Relaxed structures from a DFT study of Co(MeCp)2 adsorbed on α-cristobalite SiO2(101) with 4.9 single silanols per nm²

They can include metastable forms and reference structures, such as a clean host or a free molecule. Learned potentials proposed many of the starting structures, and made any amorphous part.

A slab (C12CoH30O64Si32, net moment 1 μB), relaxed in r2SCAN+rVV10 with the first 40 atoms held:
139
Lattice="12.8567 0 0 -2.0524 12.6918 0 0 0 29" pbc="T T F"
H 7.08 2.814 5
H 3.353 5.987 5
H -0.375 9.16 5
H 8.755 12.333 5
H 1.73 0.184 5.474
H 10.859 3.357 5.474
H 7.132 6.53 5.474
H 3.405 9.703 5.474
O 5.86 1.102 6.332
O 2.133 4.275 6.332
O 11.262 7.448 6.332
O 7.535 10.621 6.332
Si 6.589 2.542 6.355
Si 2.862 5.715 6.355
Si -0.866 8.888 6.355
Si 8.264 12.061 6.355
Si 2.254 0.294 6.843
O 9.267 0.518 6.773
Si 11.383 3.467 6.843
O 5.539 3.691 6.773
Si 7.656 6.64 6.843
O 1.812 6.864 6.773
Si 3.929 9.813 6.843
O 10.941 10.037 6.773
O 0 2.816 6.898
O 9.129 5.989 6.898
O 5.402 9.162 6.898
O 1.675 12.335 6.898
Si 5.232 0.017 7.345
O 2.383 1.84 7.29
Si 1.505 3.19 7.345
O 11.512 5.013 7.29
Si 10.634 6.363 7.345
O 7.785 8.186 7.29
Si 6.907 9.536 7.345
O 4.058 11.358 7.29
O 7.806 2.577 7.414
O 4.078 5.75 7.414
O 0.351 8.923 7.414
O 9.48 12.096 7.414
Si 9.103 1.723 7.838
Si 5.379 4.891 7.85
O 10.41 2.671 7.866
O 6.679 5.85 7.862
Si 1.65 8.063 7.856
O 2.953 9.019 7.864
Si 10.779 11.239 7.854
O -0.774 12.191 7.865
O 5.245 0.638 8.835
O 1.541 3.802 8.837
O 10.682 7.013 8.818
O 6.912 10.165 8.835
O 8.865 1.15 9.323
O 5.211 4.292 9.338
O 1.46 7.487 9.354
O 10.571 10.688 9.36
O 9.255 5.299 10.191
Si 4.59 0.385 10.286
O 0.154 2.12 10.305
Si 0.922 3.547 10.302
Si 10.018 6.725 10.251
O 5.464 8.516 10.273
Si 6.26 9.922 10.29
O 1.749 11.661 10.265
O 3.584 1.596 10.641
O -0.117 4.743 10.629
O 8.97 7.904 10.592
O 5.27 11.135 10.668
Si 9.415 1.345 10.825
Si 5.712 4.516 10.863
Si 1.946 7.674 10.89
Si 11.054 10.846 10.898
O 10.871 0.672 10.957
O 7.188 3.903 11.102
O 3.416 7.051 11.115
O -0.329 10.227 11.094
O 9.577 2.898 11.236
O 5.829 6.087 11.206
Si 8.735 4.273 11.339
O 2.053 9.237 11.282
O 5.752 0.379 11.41
Si 12.376 1.088 11.376
O 2.084 3.579 11.422
O 11.17 6.737 11.385
Si 4.958 7.436 11.38
O 7.442 9.908 11.402
Si 1.209 10.609 11.38
O -1.704 12.39 11.37
Si 8.751 9.023 11.739
O 8.376 0.601 11.809
Si 3.422 2.734 11.794
O 4.675 3.751 11.828
Si -0.364 5.879 11.756
O 0.898 6.885 11.84
O 10.02 10.018 11.83
Si 5.057 12.288 11.788
O 12.471 1.846 12.813
O 8.965 4.973 12.797
O 5.145 8.036 12.875
O 1.338 11.278 12.86
H 9.877 4.947 13.123
O -0.726 5.166 13.177
H 8.696 7.358 13.229
H 6.053 8.138 13.182
O 8.439 8.286 13.162
H 8.221 11.775 13.207
H 2.907 1.202 13.329
O 3.316 2.069 13.263
H -0.33 4.302 13.338
H 2.215 11.296 13.258
O 4.822 11.685 13.273
H 12.014 1.421 13.552
H 5.579 11.598 13.865
H 8.979 1.287 14.082
C 8.456 12.35 14.089
H -1.569 11.193 14.279
C 9.826 0.812 14.552
H 10.017 10.013 14.57
C 10.47 10.924 14.957
C 9.483 12.037 15.049
H 5.847 9.876 15.165
H 8.303 8.659 15.676
C 10.474 1.258 15.76
H 10.91 10.71 15.932
C 11.555 0.392 16.027
C 6.184 10.469 16.004
Co 7.635 12.039 15.998
H 4.792 12.209 16.027
H 10.177 2.112 16.348
C 5.63 11.683 16.459
C 8.182 8.962 16.716
C 7.317 10.169 16.831
H 12.222 0.439 16.874
H 9.169 9.138 17.144
H 7.731 8.124 17.257
C 6.363 12.1 17.628
C 7.363 11.14 17.884
H 8.222 0.302 18.202
H 8.096 11.17 18.676

A slab (C12CoH30O64Si32, net moment 1 μB), relaxed in r2SCAN+rVV10 with the first 40 atoms held:
139
Lattice="12.8567 0 0 -2.0524 12.6918 0 0 0 29" pbc="T T F"
H 7.08 2.814 5
H 3.353 5.987 5
H -0.375 9.16 5
H 8.755 12.333 5
H 1.73 0.184 5.474
H 10.859 3.357 5.474
H 7.132 6.53 5.474
H 3.405 9.703 5.474
O 5.86 1.102 6.332
O 2.133 4.275 6.332
O 11.262 7.448 6.332
O 7.535 10.621 6.332
Si 6.589 2.542 6.355
Si 2.862 5.715 6.355
Si -0.866 8.888 6.355
Si 8.264 12.061 6.355
Si 2.254 0.294 6.843
O 9.267 0.518 6.773
Si 11.383 3.467 6.843
O 5.539 3.691 6.773
Si 7.656 6.64 6.843
O 1.812 6.864 6.773
Si 3.929 9.813 6.843
O 10.941 10.037 6.773
O 0 2.816 6.898
O 9.129 5.989 6.898
O 5.402 9.162 6.898
O 1.675 12.335 6.898
Si 5.232 0.017 7.345
O 2.383 1.84 7.29
Si 1.505 3.19 7.345
O 11.512 5.013 7.29
Si 10.634 6.363 7.345
O 7.785 8.186 7.29
Si 6.907 9.536 7.345
O 4.058 11.358 7.29
O 7.806 2.577 7.414
O 4.078 5.75 7.414
O 0.351 8.923 7.414
O 9.48 12.096 7.414
Si 9.103 1.719 7.849
O 10.408 2.67 7.866
Si 5.38 4.893 7.853
O 6.681 5.849 7.862
Si 1.65 8.064 7.854
O 2.953 9.019 7.864
Si 10.779 11.24 7.853
O -0.773 12.191 7.864
O 5.234 0.64 8.835
O 1.539 3.812 8.831
O 10.666 7.002 8.824
O 6.945 10.175 8.825
O 8.874 1.146 9.341
O 5.209 4.332 9.357
O 1.452 7.49 9.352
O 10.567 10.682 9.354
O 9.257 5.284 10.222
O 5.47 8.496 10.202
Si 4.587 0.408 10.294
O 0.106 2.132 10.256
Si 0.888 3.551 10.28
Si 10.007 6.72 10.263
Si 6.262 9.907 10.255
O 1.746 11.683 10.296
O 3.588 1.624 10.647
O -0.14 4.758 10.6
O 8.957 7.898 10.606
O 5.241 11.107 10.594
Si 9.385 1.316 10.865
Si 5.69 4.546 10.89
Si 1.928 7.689 10.888
Si 11.044 10.858 10.891
O 10.856 0.682 11.029
O 7.162 3.935 11.138
O 3.406 7.083 11.114
O -0.343 10.233 11.1
O 9.515 2.87 11.287
O 5.804 6.113 11.275
O 2.035 9.251 11.279
O -1.703 12.41 11.332
O 5.77 0.406 11.399
Si 12.378 1.107 11.369
O 2.043 3.578 11.408
Si 8.716 4.271 11.373
O 11.163 6.747 11.394
Si 4.946 7.476 11.354
O 7.413 9.898 11.395
Si 1.191 10.625 11.398
Si -0.372 5.878 11.747
Si 8.736 9.032 11.741
Si 5.028 12.223 11.749
O 8.359 0.52 11.83
Si 3.39 2.76 11.796
O 4.642 3.777 11.84
O 0.891 6.884 11.836
O 10.002 10.032 11.817
O -0.291 1.917 12.766
O 8.962 4.97 12.829
O 5.146 8.205 12.805
O 1.302 11.262 12.886
H 9.879 4.95 13.142
O -0.719 5.139 13.158
H 6.033 8.136 13.182
O 8.417 8.316 13.171
H 4.928 10.541 13.218
H 2.182 11.467 13.221
O 4.749 11.489 13.175
O 3.278 2.113 13.273
H -0.355 4.252 13.271
H 8.731 7.411 13.284
H 2.584 1.463 13.414
H 12.28 1.516 13.604
H 8.14 11.639 13.555
H 9.307 2.146 14.074
H 10.67 10.887 14.141
C 8.835 12.151 14.207
C 10.16 11.764 14.505
H 8.454 0.755 14.725
C 10.582 0.663 14.948
C 9.299 1.422 14.895
H 6.9 9.371 15.015
C 12.73 0.014 15.456
H 5.862 10.736 15.467
C 11.762 1.05 15.647
H 9.131 1.974 15.821
C 6.465 9.914 15.857
H -1.197 12.668 15.903
Co 9.008 11.814 16.242
H 11.852 1.893 16.315
H 5.793 9.233 16.389
H 9.192 8.964 16.482
C 7.538 10.42 16.758
C 8.801 9.836 16.985
C 7.457 11.607 17.582
H 6.604 12.27 17.623
C 9.523 10.69 17.879
H 10.539 10.536 18.211
C 8.654 11.736 18.319
H 8.905 12.527 19.007

A slab (C12CoH30O64Si32, net moment 1 μB), relaxed in r2SCAN+rVV10 with the first 40 atoms held:
139
Lattice="12.8567 0 0 -2.0524 12.6918 0 0 0 29" pbc="T T F"
H 7.08 2.814 5
H 3.353 5.987 5
H -0.375 9.16 5
H 8.755 12.333 5
H 1.73 0.184 5.474
H 10.859 3.357 5.474
H 7.132 6.53 5.474
H 3.405 9.703 5.474
O 5.86 1.102 6.332
O 2.133 4.275 6.332
O 11.262 7.448 6.332
O 7.535 10.621 6.332
Si 6.589 2.542 6.355
Si 2.862 5.715 6.355
Si -0.866 8.888 6.355
Si 8.264 12.061 6.355
Si 2.254 0.294 6.843
O 9.267 0.518 6.773
Si 11.383 3.467 6.843
O 5.539 3.691 6.773
Si 7.656 6.64 6.843
O 1.812 6.864 6.773
Si 3.929 9.813 6.843
O 10.941 10.037 6.773
O 0 2.816 6.898
O 9.129 5.989 6.898
O 5.402 9.162 6.898
O 1.675 12.335 6.898
Si 5.232 0.017 7.345
O 2.383 1.84 7.29
Si 1.505 3.19 7.345
O 11.512 5.013 7.29
Si 10.634 6.363 7.345
O 7.785 8.186 7.29
Si 6.907 9.536 7.345
O 4.058 11.358 7.29
O 7.806 2.577 7.414
O 4.078 5.75 7.414
O 0.351 8.923 7.414
O 9.48 12.096 7.414
Si 9.102 1.719 7.848
O 10.409 2.669 7.867
Si 5.38 4.893 7.852
O 6.681 5.849 7.863
Si 1.65 8.064 7.854
O 2.953 9.019 7.863
Si 10.778 11.239 7.853
O -0.774 12.191 7.865
O 5.23 0.642 8.834
O 1.539 3.814 8.831
O 10.672 7.005 8.822
O 6.941 10.175 8.825
O 8.863 1.153 9.34
O 5.208 4.325 9.354
O 1.458 7.484 9.35
O 10.57 10.676 9.353
O 9.277 5.273 10.212
O 5.47 8.497 10.205
Si 4.594 0.412 10.299
O 0.143 2.123 10.275
Si 0.903 3.554 10.287
Si 10.016 6.713 10.259
Si 6.266 9.906 10.259
O 1.756 11.686 10.308
O -0.137 4.748 10.615
O 8.955 7.883 10.602
O 5.251 11.106 10.611
O 3.594 1.626 10.659
Si 9.393 1.317 10.859
Si 5.703 4.54 10.882
Si 1.939 7.683 10.885
Si 11.051 10.84 10.89
O 10.868 0.683 10.985
O 7.177 3.928 11.117
O 3.416 7.074 11.114
O -0.333 10.222 11.092
O 9.529 2.867 11.294
O 5.819 6.107 11.26
O 2.048 9.246 11.27
O -1.706 12.389 11.342
O 5.786 0.421 11.394
Si 12.385 1.092 11.362
O 2.06 3.594 11.412
Si 8.728 4.266 11.366
O 11.172 6.749 11.389
Si 4.957 7.467 11.353
O 7.423 9.889 11.394
Si 1.2 10.616 11.399
Si 8.74 9.015 11.739
O 8.376 0.519 11.832
Si 3.402 2.768 11.803
O 4.665 3.772 11.842
Si -0.366 5.881 11.752
O 0.901 6.881 11.835
O 10.008 10.013 11.816
Si 5.035 12.231 11.758
O 12.549 1.859 12.792
O 8.959 4.982 12.817
O 5.171 8.178 12.809
O 1.302 11.238 12.893
H 9.868 4.946 13.15
O -0.722 5.162 13.171
H 6.059 8.089 13.178
O 8.428 8.292 13.169
H 2.178 11.454 13.232
O 4.725 11.52 13.187
H 8.525 11.75 13.245
O 3.278 2.136 13.285
H -0.331 4.293 13.324
H 8.71 7.373 13.254
H 4.978 10.594 13.283
H 12.094 1.431 13.534
H 2.508 1.591 13.466
C 8.787 12.344 14.107
H 9.183 1.144 14.212
H -1.129 11.4 14.188
H 10.53 10.133 14.421
C 10.096 0.744 14.626
C 10.931 11.049 14.853
C 9.875 12.089 15.01
H 6.679 9.668 15.071
C 10.777 1.231 15.802
H 9.134 8.666 15.775
H -1.465 10.809 15.813
H 5.289 11.834 15.873
C 11.92 0.431 16.009
C 6.841 10.246 15.969
Co 8.092 11.956 16.048
H 10.453 2.057 16.416
C 6.127 11.387 16.385
H 12.626 0.518 16.821
C 8.942 8.963 16.807
C 7.942 10.065 16.87
H 8.571 8.085 17.343
H 9.888 9.254 17.265
C 6.729 11.871 17.604
C 7.811 11.028 17.925
H 8.451 0.04 18.165
H 8.48 11.131 18.766

A slab (C12CoH30O64Si32, net moment 1 μB), relaxed in r2SCAN+rVV10 with the first 40 atoms held:
139
Lattice="12.8567 0 0 -2.0524 12.6918 0 0 0 29" pbc="T T F"
H 7.08 2.814 5
H 3.353 5.987 5
H -0.375 9.16 5
H 8.755 12.333 5
H 1.73 0.184 5.474
H 10.859 3.357 5.474
H 7.132 6.53 5.474
H 3.405 9.703 5.474
O 5.86 1.102 6.332
O 2.133 4.275 6.332
O 11.262 7.448 6.332
O 7.535 10.621 6.332
Si 6.589 2.542 6.355
Si 2.862 5.715 6.355
Si -0.866 8.888 6.355
Si 8.264 12.061 6.355
Si 2.254 0.294 6.843
O 9.267 0.518 6.773
Si 11.383 3.467 6.843
O 5.539 3.691 6.773
Si 7.656 6.64 6.843
O 1.812 6.864 6.773
Si 3.929 9.813 6.843
O 10.941 10.037 6.773
O 0 2.816 6.898
O 9.129 5.989 6.898
O 5.402 9.162 6.898
O 1.675 12.335 6.898
Si 5.232 0.017 7.345
O 2.383 1.84 7.29
Si 1.505 3.19 7.345
O 11.512 5.013 7.29
Si 10.634 6.363 7.345
O 7.785 8.186 7.29
Si 6.907 9.536 7.345
O 4.058 11.358 7.29
O 7.806 2.577 7.414
O 4.078 5.75 7.414
O 0.351 8.923 7.414
O 9.48 12.096 7.414
Si 5.375 4.893 7.847
Si 9.103 1.72 7.853
O 10.409 2.671 7.865
O 6.681 5.844 7.866
Si 1.653 8.066 7.853
O 2.954 9.022 7.862
Si 10.779 11.237 7.855
O -0.774 12.193 7.864
O 5.27 0.661 8.821
O 1.51 3.811 8.837
O 10.666 6.981 8.833
O 6.936 10.177 8.824
O 5.143 4.317 9.336
O 8.888 1.162 9.354
O 1.482 7.504 9.357
O 10.591 10.664 9.354
O 5.536 8.456 10.225
O 1.753 11.663 10.196
Si 4.588 0.388 10.25
O 0.068 2.164 10.293
Si 0.862 3.577 10.296
O 9.242 5.303 10.273
Si 10.023 6.723 10.287
Si 6.282 9.893 10.265
O 3.559 1.579 10.593
O -0.133 4.796 10.65
O 8.995 7.929 10.609
O 5.229 11.067 10.616
Si 9.368 1.332 10.891
Si 5.66 4.486 10.857
Si 1.968 7.716 10.889
Si 11.065 10.866 10.892
O 7.131 3.851 11.012
O 10.838 0.706 11.091
O 3.44 7.103 11.132
O -0.312 10.265 11.126
O 9.477 2.882 11.338
O 5.792 6.04 11.281
O 2.082 9.282 11.274
O -1.689 12.428 11.282
O 5.743 0.389 11.386
Si 12.369 1.106 11.394
O 2.04 3.566 11.406
Si 8.649 4.271 11.374
O 11.18 6.752 11.412
Si 4.993 7.439 11.372
O 7.442 9.924 11.392
Si 1.233 10.649 11.356
Si 3.357 2.697 11.749
Si 8.763 9.056 11.749
Si 5.004 12.207 11.745
O 8.33 0.505 11.822
O 4.633 3.689 11.819
Si -0.33 5.932 11.799
O 0.923 6.947 11.841
O 10.028 10.059 11.838
O 8.827 5.066 12.782
O 5.235 8.133 12.83
O 1.454 11.382 12.802
O 12.466 1.748 12.882
H 6.152 8.118 13.144
H 3.25 1.011 13.21
H 0.484 1.965 13.222
O 3.105 1.966 13.181
O 8.411 8.326 13.165
H 2.355 11.327 13.151
O 4.656 11.502 13.175
O -0.441 5.285 13.276
H 8.787 7.447 13.295
H 4.991 10.609 13.315
H 6.394 2.235 13.392
H 11.715 4.644 13.422
H 8.537 4.639 13.603
H 5.545 5.423 14.029
H 8.848 1.396 14.144
C 7.044 2.704 14.116
C 8.327 2.266 14.512
H 4.594 4.044 14.567
C 5.454 4.665 14.815
C 6.703 3.857 14.912
C 8.812 3.171 15.522
H 5.339 0.017 15.692
C 7.848 4.193 15.707
H 5.251 5.187 15.751
H 3.633 2.208 15.876
H 9.764 3.092 16.028
Co 7.074 2.251 16.155
H 7.901 5.007 16.415
C 5.827 0.564 16.484
H 5.759 12.265 16.638
C 3.963 2.327 16.909
C 7.13 0.343 16.968
C 5.318 1.743 17.12
H 3.943 3.39 17.154
H 3.233 1.827 17.552
C 7.409 1.335 17.978
C 6.275 2.162 18.104
H 8.329 1.42 18.536
H 6.166 3.012 18.761
